Relaxed structures: amorphous Hf63Ba37 oxynitride with 41% N

A learned potential made each cell by melting and quenching, and DFT then relaxed it at 0 K.

A cell of the glass, with its volume free (Ba16Hf27N24O34), relaxed in r2SCAN+rVV10:
101
Lattice="11.8903 0 0 0 11.8903 0 0 0 11.8903" pbc="T T T"
O 6.343 3.04 0.067
O 3.595 7.041 0.244
N 0.43 7.51 0.691
O 7.732 9.066 0.819
Ba 1.725 0.2 0.997
Ba 6.949 6.559 1.242
O 11.822 10.137 1.245
Ba 9.457 2.718 1.686
Ba 2.485 3.714 1.665
Hf 10.355 11.366 1.651
Hf 6.109 2.856 2
O 5.017 4.69 2.014
O 9.649 5.26 2.191
Ba 10.112 7.862 2.17
N 11.422 0.961 2.464
O 7.235 1.267 2.518
O 4.343 2.003 2.459
Ba 2.063 8.408 2.599
O 2.937 10.803 2.686
Ba 6.495 10.688 2.823
N 9.278 10.369 3.016
O 7.463 3.888 3.202
O 2.592 6.018 3.166
O 5.536 7.32 3.181
Hf 4.43 5.576 3.703
Hf 9.085 4.842 4.113
O 10.524 3.148 4.21
N 8.555 6.856 4.367
Hf 11.611 1.46 4.498
Hf 3.876 1.977 4.531
N 1.939 1.437 4.613
N 11.504 8.406 4.601
Hf 2.67 11.191 4.616
N 3.584 4.01 4.744
Hf 10.356 10.384 4.67
Ba 1.067 4.951 4.844
Hf 6.684 7.384 4.828
N 4.587 0 4.982
O 6.571 9.344 5.035
Ba 7.657 1.61 5.134
O 2.51 9.162 5.149
O 0.457 10.98 5.069
N 9.975 0.403 5.387
O 10.591 5.476 5.483
N 5.456 5.854 5.615
Hf 10.195 7.424 5.733
O 8.105 4.116 5.975
Hf 0.82 9.252 6.246
N 9.584 9.456 6.37
N 4.162 2.135 6.664
N 0.046 1.794 6.765
Hf 3.937 4.294 6.773
O 2.553 5.983 6.842
Hf 7.614 9.582 6.785
O 2.607 11.449 6.782
Ba 4.234 8.242 6.857
N 6.803 11.443 6.973
Hf 4.776 0.157 7.096
Hf 2.056 1.608 7.147
Hf 6.998 5.382 7.079
N 7.063 7.568 7.164
Hf 10.726 0.324 7.262
N 11.465 7.658 7.412
Ba 10.324 3.895 7.467
O 2.286 3.502 7.932
O 2.053 8.701 7.871
O 5.518 4.49 8.102
N 11.855 10.569 8.071
Hf 1.268 6.643 8.317
Hf 10.421 9.16 8.439
N 9.293 1.072 8.647
N 8.372 5.53 8.698
O 4.224 10.545 8.658
O 5.932 1.21 8.809
N 8.264 9.727 8.858
Hf 2.127 10.671 8.879
Hf 7.483 11.8 8.852
O 2.397 0.829 8.983
O 0.147 5.042 8.956
Hf 7.842 7.458 9.146
Ba 7.414 3.207 9.689
O 2.607 5.657 9.684
Hf 1.587 3.66 9.91
O 0.936 7.658 10.031
O 0.266 2.142 10.239
Hf 10.355 1.354 10.403
N 6.459 7.314 10.495
N 10.1 8.639 10.498
Ba 4.471 0.977 10.712
Ba 4.868 5.169 10.699
O 6.796 11.115 10.69
N 1.881 10.269 10.852
O 9.556 3.005 11.014
Ba 10.498 5.642 11.003
Ba 4.794 9.185 10.976
O 3.109 3.081 11.085
Hf 8.477 9.969 11.137
Hf 0.174 9.099 11.354
Hf 1.827 6.545 11.478
N 9.673 11.674 11.59
O 0.988 4.698 11.664

A cell of the glass, with its volume free (Ba16Hf27N24O34), relaxed in r2SCAN+rVV10:
101
Lattice="11.9474 0 0 0 11.9474 0 0 0 11.9474" pbc="T T T"
O 0.868 2.22 0.025
O 7.227 7.055 0.082
Hf 2.02 6.637 0.304
N 11.892 6.733 0.271
Ba 8.576 9.359 0.296
Ba 7.815 1.839 0.419
Hf 2.687 2.999 0.371
O 4.167 7.517 0.361
O 10.109 3.437 0.643
O 10.341 0.55 0.66
N 11.323 9.594 0.665
Hf 2.108 11.889 1.163
N 2.702 4.794 1.274
O 3.407 1.425 1.384
Ba 5.336 5.279 1.383
Hf 11.249 2.074 1.503
Ba 8.769 5.449 1.549
N 3.07 10.319 1.931
Hf 11.594 7.769 2.108
Hf 11.031 10.854 2.23
O 7.19 3.533 2.334
N 1.865 7.37 2.321
O 9.634 7.58 2.314
N 0.59 0.499 2.467
Ba 5.806 8.95 2.517
N 9.026 10.597 2.566
O 0.674 3.426 2.852
Hf 1.908 5.392 3.068
O 6.21 6.676 3.391
N 0.047 9.444 3.371
N 10.105 2.214 3.474
Hf 2.092 9.133 3.484
Ba 4.681 0.128 3.561
O 7.165 1.05 3.589
O 11.824 5.973 3.608
Hf 8.174 2.841 3.892
Hf 11.007 4.159 3.987
Hf 1.145 1.726 4.118
Hf 8.196 11.375 4.132
O 9.08 4.734 4.281
N 3.396 5.249 4.38
O 3.994 8.365 4.392
N 3 1.582 4.681
Ba 8.769 7.697 4.686
O 6.871 10.054 4.705
Hf 4.869 6.524 4.831
O 2.804 10.589 5.041
O 1.515 8.24 5.35
O 9.604 11.575 5.535
Hf 10.386 1.449 5.75
N 11.708 3.444 5.671
N 0.513 0.785 5.834
O 8.434 2.336 5.886
O 5.994 5.307 6.016
Ba 4.563 3.232 6.076
Hf 3.072 8.864 6.315
Hf 2.828 0.345 6.399
Ba 11.568 10 6.459
Ba 0.661 6.206 6.616
O 4.819 0.338 6.738
O 4.773 7.651 6.762
O 7.765 7.044 6.944
O 10.427 7.57 6.944
Ba 9.052 4.652 7.114
Ba 6.181 9.826 7.211
Hf 0.508 2.432 7.369
O 2.724 10.554 7.589
N 10.614 1.67 7.844
Hf 5.991 6.304 7.79
O 8.62 9.954 7.898
Ba 8.061 0.74 8.012
N 2.473 1.914 7.956
N 2.19 7.85 7.983
N 3.974 4.988 8.182
O 0.73 4.14 8.44
Hf 9.056 8.102 8.369
O 6.967 4.719 8.682
Hf 2.685 3.8 9.084
Hf 2.045 9.517 9.219
N 7.127 7.696 9.254
Hf 3.298 6.871 9.414
N 0.079 9.909 9.38
O 9.404 5.675 9.505
Ba 4.338 0.378 9.657
N 4.16 8.916 9.732
N 6.559 1.781 9.839
Hf 5.781 3.571 9.947
O 5.234 6.226 10.057
Ba 11.619 0.25 10.257
Hf 7.659 5.977 10.315
O 9.812 8.214 10.273
O 2.168 5.434 10.433
N 3.843 3.01 10.659
Ba 11.391 4.641 10.667
Hf 5.757 8.181 10.788
N 1.947 8.216 10.894
Hf 11.688 8.523 10.951
O 2.372 11.165 11.201
O 6.952 4.289 11.401
Hf 3.56 9.473 11.929
N 5.592 9.91 11.936

A cell of the glass, with its volume free (Ba16Hf28N24O36), relaxed in r2SCAN+rVV10:
104
Lattice="12.0564 0 0 0 12.0564 0 0 0 12.0564" pbc="T T T"
N 6.803 0.44 0.063
O 3.788 4.989 0.183
O 0.645 0.593 0.543
O 9.355 8.271 0.623
N 7.25 3.071 0.695
N 0.966 5.975 0.677
Hf 4.418 9.206 0.825
Hf 2.83 6.641 0.85
N 2.384 8.821 0.974
Hf 1.911 10.883 0.967
Ba 10.322 10.971 1.188
O 9.876 4.848 1.419
O 0.019 3.1 1.497
N 3.912 11.162 1.487
N 6.576 5.948 1.628
O 9.451 1.708 1.839
Hf 8.001 4.523 1.84
Hf 7.53 1.145 1.868
Ba 4.617 3.389 2.11
Hf 1.255 4.566 2.247
Hf 0.908 1.444 2.328
Ba 10.972 7.153 2.272
Ba 7.568 8.617 2.531
O 5.036 8.733 2.62
O 2.903 5.913 2.717
O 1.372 11.483 2.893
O 2.259 2.822 2.966
O 7.908 11.333 3.029
N 6.088 1.509 3.219
Hf 10.511 3.176 3.181
N 11.884 5.015 3.447
N 11.45 1.264 3.603
O 11.416 9.781 3.614
N 8.256 3.77 3.764
Ba 1.998 8.47 3.81
Ba 4.671 11.276 3.911
Ba 5.401 6.26 4.234
O 9.09 8.218 4.534
Hf 11.834 11.562 4.552
Hf 6.741 2.579 4.844
O 5.181 3.767 4.81
Hf 7.898 11.303 5.052
N 10.674 3.501 5.215
N 0.145 7.296 5.422
Hf 11.904 5.233 5.488
Hf 10.847 8.766 5.465
N 6.675 9.671 5.539
O 9.862 11.292 5.464
Ba 3.043 2.759 5.598
Hf 8.932 4.544 5.648
O 1.407 0.432 5.693
N 3.133 9.598 5.726
O 7.614 6.186 5.943
N 6.88 0.78 6.047
O 0.151 10.216 6.231
O 4.519 7.281 6.292
O 1.459 4.55 6.402
Hf 7.907 8.101 6.367
N 7.889 3.261 6.665
Hf 4.914 9.152 6.778
Hf 2.035 10.914 6.776
O 10.347 5.504 6.905
Ba 12.024 2.248 7.228
N 9.722 8.415 7.201
Ba 2.254 6.943 7.261
N 4.185 11.312 7.472
Hf 5.496 0.723 7.78
Hf 8.325 1.584 7.788
O 4.354 2.309 7.765
O 6.524 8.234 8.003
O 10.159 1.224 8.326
Hf 10.629 6.858 8.438
O 7.463 11.784 8.433
Ba 10.265 10.635 8.51
Ba 7.222 5.063 8.58
O 4.052 8.885 8.84
N 1.611 10.906 8.854
O 0.406 6.365 9.068
Hf 3.698 10.845 9.439
N 7.688 2.302 9.543
O 5.234 0.438 9.808
N 9.492 6.022 9.845
O 0.69 1.97 9.907
O 10.603 8.475 9.884
Hf 5.774 8.448 10.004
Ba 3.148 3.212 10.059
O 7.698 9.348 10.242
O 5.652 4.288 10.444
Hf 7.306 11.354 10.417
Hf 0.978 0.055 10.472
Ba 1.094 8.411 10.509
O 6.971 6.883 10.654
Hf 8.935 7.802 10.813
O 9.24 11.565 10.892
N 5.279 10.217 11.042
Ba 9.815 1.898 11.143
Hf 6.371 2.482 11.078
Ba 11.49 4.763 11.14
N 2.802 11.795 11.146
N 4.518 7.521 11.579
O 0.306 10.458 11.605
O 4.443 2.107 11.892
Hf 5.674 5.815 11.854
Hf 4.705 0.106 11.991

A cell of the glass, with its volume free (Ba16Hf27N24O34), relaxed in r2SCAN+rVV10:
101
Lattice="11.9518 0 0 0 11.9518 0 0 0 11.9518" pbc="T T T"
Hf 3.479 0.459 0.074
Ba 1.832 6.389 0.154
Hf 8.088 9.596 0.204
Ba 8.987 1.822 0.304
O 9.854 6.956 0.312
O 1.675 11.664 0.475
Ba 0.73 2.33 0.602
N 3.533 2.521 0.699
O 3.686 7.967 1.017
O 9.317 4.175 1.542
N 6.354 8.588 1.473
O 0.303 4.707 1.631
Hf 4.614 9.66 1.554
Ba 11.649 9.872 1.648
O 7.251 6.14 1.664
Hf 5.226 6.541 1.684
Hf 10.639 5.868 1.767
N 4.498 0.013 1.903
N 5.151 4.379 1.978
Hf 7.257 4.115 2.092
N 8.889 9.596 2.223
Hf 4.729 2.118 2.326
O 11.117 1.336 2.394
O 6.84 2.109 2.497
Hf 8.093 7.792 2.666
O 11.919 7.3 2.8
Ba 7.034 11.551 2.832
Ba 2.547 4.498 3.47
N 9.507 6.31 3.472
O 4.376 6.832 3.484
N 4.379 9.73 3.685
N 1.459 10.979 3.706
Hf 3.393 11.549 3.793
Hf 0.193 0.587 3.916
Ba 10.322 3.466 3.949
N 3.676 1.806 4.001
O 7.738 4.3 4.045
Ba 2.165 8.041 4.333
N 7.331 7.786 4.553
Hf 11.069 6.817 4.728
Hf 5.356 8.27 4.822
N 0.387 5.26 5.072
Hf 8.033 5.934 5.24
O 10.747 11.902 5.154
N 0.737 2.004 5.314
Ba 8.766 10.225 5.285
O 6.579 11.867 5.465
Ba 6.731 2.5 5.598
O 10.969 8.594 5.746
O 3.014 3.869 5.849
O 3.411 11.669 5.85
Hf 3.061 1.834 6.037
O 4.245 7.242 6.086
O 9.195 2.324 6.281
N 9.735 6.19 6.333
Hf 10.994 1.549 6.577
Hf 1.083 4.12 6.629
N 5.706 9.373 6.641
Ba 0.811 10.445 6.598
O 7.055 5.012 6.71
Hf 5.23 11.486 6.928
N 2.027 8.328 7.062
N 4.746 1.605 7.309
Ba 4.576 5.154 7.569
Hf 10.106 7.85 7.578
Hf 3.912 8.606 7.674
O 8.716 9.273 7.666
N 11.532 3.183 7.765
O 2.14 2.316 7.868
O 1.817 5.429 7.917
N 11.586 0.346 8.146
Ba 9.288 4.329 8.149
Hf 6.848 9.048 8.366
O 3.911 10.515 8.363
Hf 1.341 7.212 8.618
O 6.684 11.087 8.583
N 11.614 8.58 8.743
O 5.378 7.584 8.803
Hf 0.416 1.874 9.149
Hf 3.831 1.94 9.17
O 9.42 6.902 9.255
Ba 9.532 11.304 9.379
O 2.977 7.892 9.685
O 4.297 3.752 9.793
O 2.145 1.261 10.249
O 0.261 6.276 10.207
Ba 1.714 10.352 10.186
N 6.764 8.958 10.496
Hf 5.945 11.183 10.547
N 4.943 0.965 10.563
O 10.979 1.893 10.625
Hf 10.935 7.813 10.607
Hf 4.786 8.088 10.819
Ba 7.729 6.071 10.992
O 9.835 9.56 11.151
N 4.329 10.197 11.462
N 4.951 6.085 11.562
Hf 4.929 3.945 11.734
O 0.517 8.541 11.685
N 7.553 11.474 11.825
O 6.919 3.666 11.872

A cell of the glass, with its volume free (Ba16Hf27N24O34), relaxed in r2SCAN+rVV10:
101
Lattice="11.9762 0 0 0 11.9762 0 0 0 11.9762" pbc="T T T"
O 9.641 8.726 0.015
Hf 7.075 1.836 0.189
O 0.09 1.235 0.26
Ba 10.263 6.21 0.385
N 8.903 0.457 0.624
O 4.991 9.48 0.57
O 1.63 8.767 0.678
Hf 6.693 4.862 0.892
Ba 11.423 10.182 1.043
Ba 1.364 3.463 1.202
Ba 7.444 8.774 1.382
N 7.754 3.133 1.621
N 2.946 5.827 1.615
O 7.959 6.166 1.8
Ba 3.215 11.239 1.97
Hf 1.703 7.392 2.155
N 0.089 5.992 2.316
Hf 9.331 0.365 2.636
O 2.44 1.876 2.781
N 5.797 4.688 2.824
O 10.873 1.562 2.856
Ba 10.075 3.945 3.001
Hf 4.123 5.911 3.192
O 0.897 11.417 3.244
O 5.794 7.374 3.28
N 9.848 10.462 3.259
Hf 6.813 3.035 3.516
O 7.706 0.9 3.641
N 0.516 8.425 3.705
N 3.178 7.751 3.81
Hf 7.369 6.132 3.865
Hf 11.345 6.861 3.985
N 9.265 7.179 3.95
Hf 0.628 1.291 4.189
N 4.558 10.887 4.166
Hf 3.586 2.576 4.28
Hf 4.937 8.921 4.477
Hf 8.942 9.133 4.479
N 3.213 4.607 4.618
O 7.015 9.757 4.642
Hf 11.809 10.35 4.608
O 11.899 3.267 4.721
N 7.985 4.184 4.667
N 5.502 1.939 4.787
Hf 6.223 11.89 4.755
Hf 1.921 7.85 5.449
N 11.706 0.168 5.592
N 2.207 2.011 5.559
Hf 1.403 4.268 5.594
N 0.449 6.183 5.659
O 6.999 6.871 5.726
O 10.286 9.338 5.847
O 1.269 9.648 5.967
N 4.347 8.875 6.398
Ba 3.087 11.507 6.615
O 6.741 11.833 6.637
Ba 9.231 5.847 6.682
Ba 7.556 2.272 6.831
Ba 5.001 5.472 6.806
O 2.553 6.974 7.311
Ba 11.441 2 7.439
Ba 6.977 9.15 7.445
O 1.464 3.827 7.588
Ba 11.674 10.394 8.002
O 9.774 3.796 8.134
Hf 3.635 8.359 8.234
O 1.508 0.864 8.567
Ba 0.568 6.018 8.562
O 8.386 7.031 8.65
Hf 2.704 2.551 8.744
N 6.952 4.444 8.737
O 2.218 9.684 8.697
O 5.296 7.198 8.801
O 9.356 9.816 8.835
O 4.074 4.085 8.939
N 4.519 1.386 9.026
O 4.963 10.021 9.499
Hf 5.696 3.049 9.67
O 10.841 0.935 9.816
Hf 8.785 3.879 9.839
Hf 6.899 6.338 9.783
O 10.856 7.013 9.967
Hf 9.313 8.294 10.046
Ba 8.005 11.324 10.189
N 7.886 2.103 10.269
O 3.24 7.876 10.357
Hf 4.535 11.811 10.355
Hf 0.971 0.515 10.535
O 1.935 2.756 10.518
N 7.239 8.427 10.588
N 0.302 10.563 10.584
Hf 2.038 9.65 10.782
Hf 5.217 8.461 10.958
O 8.098 5.331 11.139
Ba 3.429 5.398 11.099
N 2.756 11.544 11.203
O 10.304 3.629 11.323
Hf 10.271 1.653 11.538
N 5.661 3.386 11.635
O 5.655 6.43 11.588
O 5.843 0.266 11.772

A cell of the glass, with its volume free (Ba16Hf27N24O34), relaxed in r2SCAN+rVV10:
101
Lattice="11.9636 0 0 0 11.9636 0 0 0 11.9636" pbc="T T T"
Hf 11.179 1.628 0.232
O 9.191 1.74 0.22
Hf 2.493 6.463 0.314
Hf 5.384 5.792 0.407
O 10.792 5.931 0.379
Ba 8.24 11.471 0.536
O 7.217 6.828 0.625
N 3.498 4.695 0.728
N 3.573 1.395 0.751
Ba 8.521 4.279 0.8
O 5.633 10.231 0.807
O 2.868 10.52 0.891
N 4.231 7.465 1.127
Hf 4.929 2.903 1.271
N 0.534 2.986 1.42
O 11.086 0.063 1.567
Hf 4.603 11.75 1.672
N 1.306 6.058 1.898
O 11.624 8.641 1.916
N 6.102 1.238 1.957
O 6.108 4.67 2.073
Hf 11.381 6.721 2.226
Ba 1.497 0.386 2.39
Hf 2.145 4.168 2.396
Ba 6.466 8.422 2.713
O 9.787 5.431 2.765
O 8.016 10.967 3.04
Ba 2.518 8.669 3.124
N 3.916 3.357 3.208
Ba 10.305 9.972 3.541
N 3.883 11.194 3.483
Hf 7.18 0.687 3.636
Ba 11.111 2.887 3.838
Hf 5.514 4.709 3.98
N 8.611 2.016 4.207
N 1.55 4.291 4.433
O 4.55 6.359 4.432
N 11.319 7.002 4.366
O 8.53 8.026 4.409
O 7.432 5.307 4.518
Hf 9.363 6.186 4.513
O 1.463 1.631 4.62
Hf 3.073 2.88 5.1
O 4.939 9.037 5.166
O 11.871 11.128 5.296
N 5.754 3.259 5.426
Hf 0.782 5.933 5.41
O 2.149 7.414 5.411
Hf 4.497 11.115 5.407
N 6.442 11.895 5.445
Hf 8.015 3.476 5.463
O 9.81 4.514 5.625
Hf 1.555 0.135 5.972
Hf 4.074 7.507 6.006
N 3.679 1.011 6.114
Ba 9.449 0.291 6.321
Ba 7.321 9.084 6.352
O 2.585 10.369 6.412
Hf 6.01 1.614 6.619
Ba 0.114 8.834 6.753
N 7.864 2.361 7.138
O 3.024 3.544 7.057
O 5.385 6.722 7.305
N 0.388 5.932 7.384
O 9.561 9.861 7.582
O 5.007 10.641 7.585
N 1.231 0.875 7.768
O 3.315 8.181 7.935
Hf 3.26 1.743 8.111
Ba 11.953 3.252 8.195
O 10.486 1.114 8.393
Hf 2.915 10.147 8.504
N 5.335 1.571 8.575
Ba 2.63 5.57 8.649
Ba 6.079 4.395 8.916
O 0.91 10.072 8.926
Hf 5.259 8.006 8.986
N 7.211 8.533 9.037
Hf 11.867 11.892 9.208
Hf 5.421 11.548 9.287
Hf 8.809 9.906 9.401
N 3.315 0.057 9.572
Ba 10.805 6.397 9.599
Ba 8.529 2.042 9.676
O 2.532 2.849 9.729
O 7.435 11.417 9.799
O 8.334 5.495 9.987
N 4.463 9.676 9.955
O 10.293 11.011 10.279
N 5.483 6.623 10.406
O 1.284 5.659 10.744
Hf 7.664 7.189 10.654
O 9.353 8.391 10.669
N 11.033 3.348 10.777
N 0.593 0.619 10.991
Hf 2.523 1.289 10.965
O 2.246 8.252 11.31
O 5.948 3.822 11.621
Ba 0.231 9.809 11.741
Hf 0.151 4.489 11.921
Hf 3.989 9.179 11.887
